Relaxed structures: monolayer SnS on In(001)

The learned potential PET-MAD placed the sheet on the contact. DFT then relaxed the sheet and the contact's outer planes.

The sheet on a slab of the contact (In40S12Sn12), relaxed in r2SCAN+rVV10:
64
Lattice="7.9187 4.3506 0 -7.9187 8.7013 0 0 0 27.4537" pbc="T T F"
In 1.98 1.088 7.056
In -1.188 1.958 7.056
In 5.939 3.263 7.056
In 2.771 4.133 7.056
In -0.396 5.003 7.056
In -3.563 5.873 7.056
In 3.563 7.178 7.056
In 0.396 8.049 7.056
In -2.771 8.919 7.056
In 1.188 11.094 7.056
In 0 0 9.52
In 3.959 2.175 9.52
In 0.792 3.045 9.52
In -2.376 3.916 9.52
In 4.751 5.221 9.52
In 1.584 6.091 9.52
In -1.584 6.961 9.52
In -4.751 7.831 9.52
In 2.376 9.136 9.52
In -0.792 10.006 9.52
In 1.98 1.088 11.927
In -1.188 1.958 11.927
In 5.939 3.263 11.927
In 2.771 4.133 11.927
In -0.396 5.003 11.927
In -3.563 5.873 11.927
In 3.563 7.178 11.927
In 0.396 8.049 11.927
In -2.771 8.919 11.927
In 1.188 11.094 11.927
In -4.754 7.786 14.348
In 0.882 3.029 14.376
In -2.337 3.87 14.351
In 7.883 4.357 14.355
In 4.724 5.22 14.429
In 2.324 9.159 14.378
In -3.945 10.828 14.41
In 1.607 6.123 14.523
In -1.566 6.877 14.502
In -0.858 9.988 14.484
Sn 0.105 4.17 17.483
Sn 4.076 4.183 17.529
Sn 4.095 8.536 17.453
Sn -3.832 8.575 17.509
Sn 0.147 8.567 17.489
Sn 0.13 12.903 17.557
S -1.846 6.789 17.81
S 2.117 6.758 17.812
S -1.854 2.39 17.855
S 2.097 2.404 17.867
S -5.808 6.784 17.858
S -1.847 11.126 17.867
S -3.824 4.612 20.02
S 0.127 0.265 20.116
S 0.125 4.618 20.056
S 4.087 4.609 20.089
S -3.833 8.967 20.087
S 0.136 8.957 20.054
Sn 2.111 2.019 20.44
Sn -1.851 6.363 20.387
Sn 2.104 6.368 20.393
Sn 6.062 6.377 20.427
Sn -1.845 10.709 20.433
Sn 2.121 10.71 20.416

The sheet on a slab of the contact (In50S12Sn12), relaxed in r2SCAN+rVV10:
74
Lattice="7.9187 4.3506 0 -7.9187 8.7013 0 0 0 29.9534" pbc="T T F"
In 0 0 7.137
In 3.959 2.175 7.137
In 0.792 3.045 7.137
In -2.376 3.916 7.137
In 4.751 5.221 7.137
In 1.584 6.091 7.137
In -1.584 6.961 7.137
In -4.751 7.831 7.137
In 2.376 9.136 7.137
In -0.792 10.006 7.137
In 1.98 1.088 9.539
In -1.188 1.958 9.539
In 5.939 3.263 9.539
In 2.771 4.133 9.539
In -0.396 5.003 9.539
In -3.563 5.873 9.539
In 3.563 7.178 9.539
In 0.396 8.049 9.539
In -2.771 8.919 9.539
In 1.188 11.094 9.539
In 0 0 11.985
In 3.959 2.175 11.985
In 0.792 3.045 11.985
In -2.376 3.916 11.985
In 4.751 5.221 11.985
In 1.584 6.091 11.985
In -1.584 6.961 11.985
In -4.751 7.831 11.985
In 2.376 9.136 11.985
In -0.792 10.006 11.985
In 1.98 1.088 14.452
In -1.188 1.958 14.452
In 5.939 3.263 14.452
In 2.771 4.133 14.452
In -0.396 5.003 14.452
In -3.563 5.873 14.452
In 3.563 7.178 14.452
In 0.396 8.049 14.452
In -2.771 8.919 14.452
In 1.188 11.094 14.452
In 4.805 5.193 16.814
In 1.559 6.11 16.832
In -7.853 8.686 16.838
In 2.351 9.115 16.809
In -0.82 10.013 16.811
In 3.946 2.189 16.865
In 0.783 3.072 16.926
In -2.393 3.873 16.912
In -1.617 6.95 16.911
In -4.729 7.807 16.85
Sn -0.793 1.176 19.913
Sn 3.205 5.54 19.906
Sn -4.722 5.572 19.949
Sn -0.741 5.554 19.926
Sn -4.747 9.875 19.955
Sn -0.768 9.914 20.014
S -2.74 3.792 20.274
S 1.23 3.773 20.278
S 5.172 3.752 20.312
S -6.722 8.105 20.318
S -2.746 8.145 20.316
S 1.209 8.152 20.313
S -0.764 1.622 22.489
S -4.727 5.973 22.523
S -0.763 5.974 22.485
S 3.199 5.98 22.471
S -4.728 10.322 22.516
S -0.771 10.33 22.574
Sn -2.74 3.371 22.845
Sn 1.21 3.367 22.852
Sn 5.161 3.385 22.881
Sn -6.703 7.732 22.889
Sn -2.744 7.716 22.878
Sn 1.223 7.722 22.867
